Relaxed structures from a DFT study of the ligand transfer F* + TiCl4 → Cl* + TiFCl3, which hands Cl to a top Hf atom (originally bonded to 5 F and 3 O) on fluorinated monoclinic HfO2(-111), with 18.3 F per nm²

They can include metastable forms and reference structures, such as a clean host or a free molecule. Learned potentials proposed many of the starting structures, and made any amorphous part.

A slab (Cl4F48Hf36O48Ti), relaxed in r2SCAN+rVV10 with the first 48 atoms held:
137
Lattice="11.8704 0 0 -4.9449 11.0328 0 0 0 27.5" pbc="T T F"
F 9.338 1.95 6.002
F 3.736 5.632 6
F -1.868 9.308 6
F 6.496 1.331 6.55
F 0.893 5.012 6.549
F 7.156 8.689 6.55
F 2.478 2.904 6.79
F 8.741 6.584 6.793
F 3.136 10.257 6.793
F -0.059 2.375 6.91
F 6.208 6.051 6.912
F 0.603 9.726 6.913
F 7.902 3.656 7.112
F 2.297 7.333 7.113
F -3.308 11.009 7.113
F 10.588 0.273 7.436
F 4.982 3.952 7.436
F -0.624 7.63 7.437
O 4.238 0.622 7.831
Hf 9.644 2.478 7.787
O -1.368 4.301 7.831
Hf 4.039 6.155 7.787
O 4.898 7.978 7.832
Hf -1.566 9.832 7.786
Hf 6.326 0.195 8.047
Hf 0.721 3.875 8.045
Hf 6.986 7.552 8.046
Hf 3.796 2.488 8.232
Hf -1.809 6.166 8.234
Hf 4.457 9.844 8.233
F 8.348 0.873 8.5
F 2.743 4.551 8.499
F -2.862 8.229 8.502
Hf 0.484 0.349 8.714
Hf 6.749 4.027 8.713
Hf 1.143 7.705 8.713
F 1.806 2.053 8.871
O 5.873 2.157 8.941
F 8.072 5.729 8.873
O 0.267 5.835 8.941
F 2.467 9.407 8.875
O 6.533 9.512 8.942
O -0.677 2.062 9.205
O 5.588 5.74 9.205
O -0.017 9.419 9.206
O 8.494 3.226 9.455
O 2.889 6.904 9.455
O -2.716 10.583 9.456
O 3.807 2.866 10.179
O -1.808 6.583 10.175
O 4.461 10.238 10.201
O 6.627 0.192 10.538
O 0.999 3.88 10.478
O 7.232 7.586 10.503
O 0.209 0.252 10.823
O 6.473 3.907 10.813
O 0.861 7.587 10.806
Hf 5.525 1.955 11.091
Hf -0.139 5.661 11.11
O -1.391 4.093 11.243
Hf 6.132 9.345 11.156
O 4.235 0.406 11.31
Hf -0.298 2.307 11.283
Hf 5.953 5.98 11.292
O 4.853 7.763 11.337
Hf 0.372 9.645 11.305
O 9.624 1.695 11.416
Hf 8.545 3.484 11.519
O 3.975 5.33 11.466
Hf 2.913 7.123 11.477
O -1.598 9.039 11.474
Hf -2.679 10.817 11.511
Hf 2.734 3.77 11.695
Hf -2.873 7.496 11.716
Hf 8.396 0.124 11.786
O 7.975 5.557 11.937
O 1.768 1.848 12.006
O 2.425 9.131 12.007
O 7.261 1.919 12.384
O 1.574 5.55 12.378
O -3.969 9.285 12.368
O 4.478 2.887 12.645
O -1.163 6.577 12.674
O 5.077 10.232 12.745
O 5.873 6.039 13.342
O -0.224 2.583 13.361
O 0.316 9.665 13.362
O 2.678 0.049 13.578
O 9.062 3.997 13.566
O 3.187 7.168 13.585
O 8.58 7.284 13.82
O 2.831 10.835 13.827
O 2.43 3.62 13.861
F 0.108 0.112 14.014
O 9.366 1.6 14.047
F 6.516 3.637 14.031
Hf 7.706 5.444 14.05
Hf 1.502 1.719 14.108
Hf 2.094 8.966 14.091
F 5.447 1.071 14.204
F 6.189 8.341 14.225
F 0.723 7.278 14.373
F -0.225 4.966 14.532
Hf 7.447 1.717 14.644
Hf 4.497 3.256 14.578
Hf 2.027 5.562 14.559
Hf -1.355 6.898 14.675
Hf 4.963 10.836 14.748
Hf -3.82 9.229 14.774
Hf 10.442 3.151 14.976
O -1.713 8.815 14.994
Hf -0.806 10.576 15.006
O 3.989 5.077 15.128
Hf 4.845 6.954 15.092
F 3.978 9.058 15.184
F 3.302 1.817 15.36
F 9.238 5.565 15.524
F 0.72 2.686 15.659
F 6.545 5.765 15.696
F 1.07 9.638 15.697
F 8.418 3.07 15.832
F 2.745 7.127 15.828
F -3.059 10.842 15.817
F 6.373 9.95 15.947
F 10.674 1.317 15.974
F 5.838 2.558 15.984
F 8.241 0.462 16.072
F 8.015 8.028 16.24
F 1.422 5.13 16.401
F -0.553 6.755 16.534
F 4.362 0.047 16.817
F 5.144 7.468 16.875
Cl -1.202 3.922 17.365
Ti 0.335 5.797 18.17
Cl 1.585 7.57 18.462
Cl 1.503 4.332 19.298
Cl -1.273 6.314 19.547

A slab (Cl4F48Hf36O48Ti), relaxed in r2SCAN+rVV10 with the first 48 atoms held:
137
Lattice="11.8704 0 0 -4.9449 11.0328 0 0 0 27.5" pbc="T T F"
F 9.338 1.95 6.002
F 3.736 5.632 6
F -1.868 9.308 6
F 6.496 1.331 6.55
F 0.893 5.012 6.549
F 7.156 8.689 6.55
F 2.478 2.904 6.79
F 8.741 6.584 6.793
F 3.136 10.257 6.793
F -0.059 2.375 6.91
F 6.208 6.051 6.912
F 0.603 9.726 6.913
F 7.902 3.656 7.112
F 2.297 7.333 7.113
F -3.308 11.009 7.113
F 10.588 0.273 7.436
F 4.982 3.952 7.436
F -0.624 7.63 7.437
O 4.238 0.622 7.831
Hf 9.644 2.478 7.787
O -1.368 4.301 7.831
Hf 4.039 6.155 7.787
O 4.898 7.978 7.832
Hf -1.566 9.832 7.786
Hf 6.326 0.195 8.047
Hf 0.721 3.875 8.045
Hf 6.986 7.552 8.046
Hf 3.796 2.488 8.232
Hf -1.809 6.166 8.234
Hf 4.457 9.844 8.233
F 8.348 0.873 8.5
F 2.743 4.551 8.499
F -2.862 8.229 8.502
Hf 0.484 0.349 8.714
Hf 6.749 4.027 8.713
Hf 1.143 7.705 8.713
F 1.806 2.053 8.871
O 5.873 2.157 8.941
F 8.072 5.729 8.873
O 0.267 5.835 8.941
F 2.467 9.407 8.875
O 6.533 9.512 8.942
O -0.677 2.062 9.205
O 5.588 5.74 9.205
O -0.017 9.419 9.206
O 8.494 3.226 9.455
O 2.889 6.904 9.455
O -2.716 10.583 9.456
O 3.81 2.91 10.172
O -1.795 6.593 10.171
O 4.472 10.269 10.173
O 6.603 0.202 10.482
O 0.997 3.878 10.477
O 7.26 7.558 10.478
O 0.211 0.252 10.815
O 6.477 3.927 10.815
O 0.87 7.606 10.815
Hf 5.504 1.972 11.089
Hf -0.103 5.65 11.089
Hf 6.165 9.326 11.089
O 4.212 0.42 11.272
Hf -0.293 2.311 11.293
O -1.395 4.097 11.259
Hf 5.972 5.988 11.297
O 4.871 7.774 11.27
Hf 0.368 9.665 11.298
O 9.632 1.683 11.536
Hf 8.53 3.47 11.51
O 4.025 5.36 11.532
Hf 2.924 7.146 11.514
O -1.58 9.041 11.538
Hf -2.681 10.827 11.516
Hf 8.343 0.128 11.72
Hf 2.737 3.808 11.717
Hf -2.868 7.488 11.716
O 1.754 1.853 11.995
O 8.023 5.531 11.983
O 2.42 9.202 11.989
O 7.248 1.902 12.336
O 1.637 5.578 12.33
O -3.967 9.261 12.331
O 4.436 2.867 12.639
O -1.177 6.54 12.64
O 5.092 10.215 12.643
O -0.266 2.564 13.353
O 6 6.224 13.352
O 0.394 9.897 13.354
O 2.657 0.06 13.605
O 8.944 3.749 13.592
O 3.308 7.395 13.608
F 0.169 0.057 13.939
O 2.368 3.619 13.855
F 6.452 3.722 13.939
O -3.243 7.301 13.857
F 0.828 7.397 13.94
O 3.019 10.962 13.857
Hf 1.492 1.758 14.094
Hf 7.757 5.439 14.082
Hf 2.148 9.102 14.09
F 5.491 1.209 14.306
F -0.111 4.891 14.316
F 6.155 8.562 14.31
Hf 4.453 3.281 14.576
Hf -1.162 6.96 14.579
Hf 5.105 10.628 14.577
Hf 7.512 1.877 14.768
Hf 1.915 5.571 14.767
Hf -3.698 9.248 14.782
O 9.607 1.473 14.903
Hf -1.418 3.29 15.005
O 4.006 5.144 14.973
Hf 4.855 6.971 15.04
O -1.608 8.827 14.974
Hf -0.752 10.649 15.034
F 3.249 1.838 15.383
F -2.356 5.503 15.368
F 3.911 9.173 15.379
F 0.317 2.135 15.693
F 6.603 5.791 15.689
F 0.99 9.464 15.692
F 8.353 3.361 15.895
F 2.713 7.055 15.912
F -2.893 10.749 15.904
F 5.802 2.852 16.004
F 0.17 6.537 16.015
F 6.452 10.201 16.004
F 7.358 0.722 16.247
F 1.751 4.416 16.25
F 8.015 8.093 16.262
F 4.521 0.167 16.806
F -1.049 3.922 16.806
F 5.181 7.503 16.817
Cl 9.88 1.573 18.232
Cl 8.84 5.231 18.54
Ti -1.614 3.62 19.039
Cl 0.464 4.244 19.293
Cl 9.694 3.257 21.11

A slab (Cl4F48Hf36O48Ti), relaxed in r2SCAN+rVV10 with the first 48 atoms held:
137
Lattice="11.8704 0 0 -4.9449 11.0328 0 0 0 27.5" pbc="T T F"
F 9.338 1.95 6.002
F 3.736 5.632 6
F -1.868 9.308 6
F 6.496 1.331 6.55
F 0.893 5.012 6.549
F 7.156 8.689 6.55
F 2.478 2.904 6.79
F 8.741 6.584 6.793
F 3.136 10.257 6.793
F -0.059 2.375 6.91
F 6.208 6.051 6.912
F 0.603 9.726 6.913
F 7.902 3.656 7.112
F 2.297 7.333 7.113
F -3.308 11.009 7.113
F 10.588 0.273 7.436
F 4.982 3.952 7.436
F -0.624 7.63 7.437
O 4.238 0.622 7.831
Hf 9.644 2.478 7.787
O -1.368 4.301 7.831
Hf 4.039 6.155 7.787
O 4.898 7.978 7.832
Hf -1.566 9.832 7.786
Hf 6.326 0.195 8.047
Hf 0.721 3.875 8.045
Hf 6.986 7.552 8.046
Hf 3.796 2.488 8.232
Hf -1.809 6.166 8.234
Hf 4.457 9.844 8.233
F 8.348 0.873 8.5
F 2.743 4.551 8.499
F -2.862 8.229 8.502
Hf 0.484 0.349 8.714
Hf 6.749 4.027 8.713
Hf 1.143 7.705 8.713
F 1.806 2.053 8.871
O 5.873 2.157 8.941
F 8.072 5.729 8.873
O 0.267 5.835 8.941
F 2.467 9.407 8.875
O 6.533 9.512 8.942
O -0.677 2.062 9.205
O 5.588 5.74 9.205
O -0.017 9.419 9.206
O 8.494 3.226 9.455
O 2.889 6.904 9.455
O -2.716 10.583 9.456
O 3.811 2.912 10.171
O -1.794 6.592 10.171
O 4.472 10.267 10.174
O 6.604 0.205 10.483
O 0.995 3.879 10.478
O 7.261 7.558 10.478
O 0.211 0.251 10.816
O 6.477 3.926 10.816
O 0.87 7.606 10.815
Hf 5.502 1.973 11.09
Hf -0.102 5.65 11.089
Hf 6.165 9.326 11.09
O 4.211 0.42 11.267
Hf -0.292 2.312 11.299
O -1.396 4.098 11.267
Hf 5.971 5.988 11.296
O 4.871 7.774 11.27
Hf 0.369 9.666 11.298
O 9.631 1.684 11.537
Hf 8.531 3.472 11.512
O 4.025 5.36 11.532
Hf 2.924 7.146 11.513
O -1.578 9.04 11.536
Hf -2.68 10.827 11.514
Hf 8.346 0.127 11.719
Hf 2.737 3.808 11.716
Hf -2.866 7.488 11.714
O 1.761 1.852 11.987
O 8.024 5.53 11.983
O 2.422 9.202 11.987
O 7.246 1.902 12.344
O 1.638 5.579 12.331
O -3.965 9.259 12.331
O 4.432 2.866 12.638
O -1.175 6.539 12.638
O 5.092 10.214 12.645
O 0.4 9.91 13.349
O -0.255 2.57 13.35
O 5.994 6.22 13.351
O 2.652 0.054 13.606
O 8.907 3.731 13.609
O 3.308 7.397 13.609
F 0.17 0.06 13.926
O 2.368 3.623 13.857
F 6.437 3.728 13.941
O -3.24 7.298 13.851
F 0.828 7.402 13.938
O 3.025 10.965 13.852
Hf 1.49 1.761 14.086
Hf 7.752 5.442 14.08
Hf 2.15 9.109 14.086
F 5.492 1.218 14.31
F -0.113 4.897 14.317
F 6.158 8.554 14.302
Hf 4.445 3.283 14.578
Hf -1.163 6.958 14.576
Hf 5.113 10.634 14.58
Hf 7.529 1.901 14.725
Hf 1.914 5.577 14.765
Hf -3.689 9.252 14.765
O 9.612 1.476 14.899
Hf -1.411 3.301 15.039
O 4.003 5.15 14.975
Hf 4.853 6.976 15.038
O -1.597 8.829 14.955
Hf -0.749 10.655 15.035
F 3.247 1.832 15.383
F -2.363 5.502 15.378
F 3.915 9.178 15.376
F 0.324 2.106 15.691
F 6.603 5.799 15.691
F 0.985 9.466 15.683
F 8.34 3.345 15.919
F 2.711 7.063 15.912
F -2.874 10.733 15.912
F 5.778 2.865 16.011
F 0.17 6.544 16.015
F 6.492 10.18 15.982
F 7.349 0.737 16.219
F 8.044 8.086 16.247
F 1.748 4.426 16.253
F 4.528 0.157 16.816
F -1.072 3.85 16.811
F 5.176 7.512 16.819
Cl 9.91 0.805 18.098
Cl 2.395 9.368 18.498
Cl 6.598 1.81 19.129
Ti 8.096 0.246 19.202
Cl 3.731 11.024 21.274

A slab (ClF47Hf36O48), relaxed in r2SCAN+rVV10 with the first 48 atoms held:
132
Lattice="11.8704 0 0 -4.9449 11.0328 0 0 0 27.5" pbc="T T F"
F 9.338 1.95 6.002
F 3.736 5.632 6
F -1.868 9.308 6
F 6.496 1.331 6.55
F 0.893 5.012 6.549
F 7.156 8.689 6.55
F 2.478 2.904 6.79
F 8.741 6.584 6.793
F 3.136 10.257 6.793
F -0.059 2.375 6.91
F 6.208 6.051 6.912
F 0.603 9.726 6.913
F 7.902 3.656 7.112
F 2.297 7.333 7.113
F -3.308 11.009 7.113
F 10.588 0.273 7.436
F 4.982 3.952 7.436
F -0.624 7.63 7.437
O 4.238 0.622 7.831
Hf 9.644 2.478 7.787
O -1.368 4.301 7.831
Hf 4.039 6.155 7.787
O 4.898 7.978 7.832
Hf -1.566 9.832 7.786
Hf 6.326 0.195 8.047
Hf 0.721 3.875 8.045
Hf 6.986 7.552 8.046
Hf 3.796 2.488 8.232
Hf -1.809 6.166 8.234
Hf 4.457 9.844 8.233
F 8.348 0.873 8.5
F 2.743 4.551 8.499
F -2.862 8.229 8.502
Hf 0.484 0.349 8.714
Hf 6.749 4.027 8.713
Hf 1.143 7.705 8.713
F 1.806 2.053 8.871
O 5.873 2.157 8.941
F 8.072 5.729 8.873
O 0.267 5.835 8.941
F 2.467 9.407 8.875
O 6.533 9.512 8.942
O -0.677 2.062 9.205
O 5.588 5.74 9.205
O -0.017 9.419 9.206
O 8.494 3.226 9.455
O 2.889 6.904 9.455
O -2.716 10.583 9.456
O 3.815 2.911 10.17
O -1.794 6.59 10.166
O 4.47 10.27 10.183
O 6.609 0.208 10.503
O 0.999 3.869 10.47
O 7.259 7.572 10.483
O 0.215 0.249 10.82
O 6.475 3.926 10.818
O 0.869 7.607 10.814
Hf 5.513 1.973 11.094
Hf -0.094 5.642 11.078
Hf 6.143 9.341 11.117
O 4.208 0.422 11.273
Hf -0.298 2.307 11.289
O -1.391 4.094 11.256
Hf 5.973 6 11.302
O 4.862 7.777 11.264
Hf 0.371 9.669 11.3
O 9.624 1.69 11.52
Hf 8.529 3.478 11.516
O 4.035 5.358 11.55
Hf 2.922 7.143 11.514
O -1.587 9.038 11.534
Hf -2.675 10.825 11.504
Hf 2.741 3.804 11.709
Hf -2.868 7.474 11.698
Hf 8.365 0.127 11.751
O 1.767 1.845 11.99
O 8.008 5.541 11.979
O 2.423 9.199 11.987
O 1.637 5.568 12.316
O 7.25 1.91 12.364
O -3.976 9.262 12.364
O 4.425 2.856 12.636
O -1.17 6.524 12.619
O 5.115 10.229 12.688
O -0.28 2.503 13.341
O 0.389 9.915 13.345
O 6.029 6.326 13.36
O 2.596 0.003 13.622
O 8.936 3.795 13.579
O 3.288 7.374 13.606
O -3.207 7.289 13.84
O 2.36 3.613 13.854
F 6.407 3.771 13.918
F 0.826 7.391 13.921
O 3.003 10.958 13.881
Hf 1.465 1.757 14.077
Hf 7.749 5.448 14.1
Hf 2.129 9.095 14.073
F 0.147 0.007 14.213
F 5.47 1.211 14.301
F -0.101 4.868 14.296
F 6.172 8.689 14.513
Hf 4.422 3.286 14.568
Hf -1.142 6.931 14.554
Hf -3.581 9.247 14.647
Hf 5.024 10.67 14.697
Hf 7.481 1.918 14.751
Hf 1.93 5.575 14.759
O 9.544 1.549 14.864
O 4.023 5.164 14.936
O -1.533 8.807 14.919
Hf -1.429 3.326 15.033
Hf 4.852 7.005 15.056
Hf -0.741 10.662 15.069
F 3.237 1.805 15.36
F -2.349 5.515 15.396
F 3.847 9.115 15.359
F 0.363 2.241 15.682
F 6.602 5.829 15.701
F 0.99 9.48 15.692
F 8.248 3.452 15.853
F 2.697 7.042 15.92
F -2.812 10.659 15.942
F 5.764 2.854 15.993
F 0.187 6.5 15.995
F 7.375 0.767 16.247
F 8.035 8.19 16.204
F 1.803 4.429 16.257
F 4.57 0.199 16.826
F -1.195 3.773 16.849
F 5.104 7.43 16.871
Cl 5.973 10.583 16.863
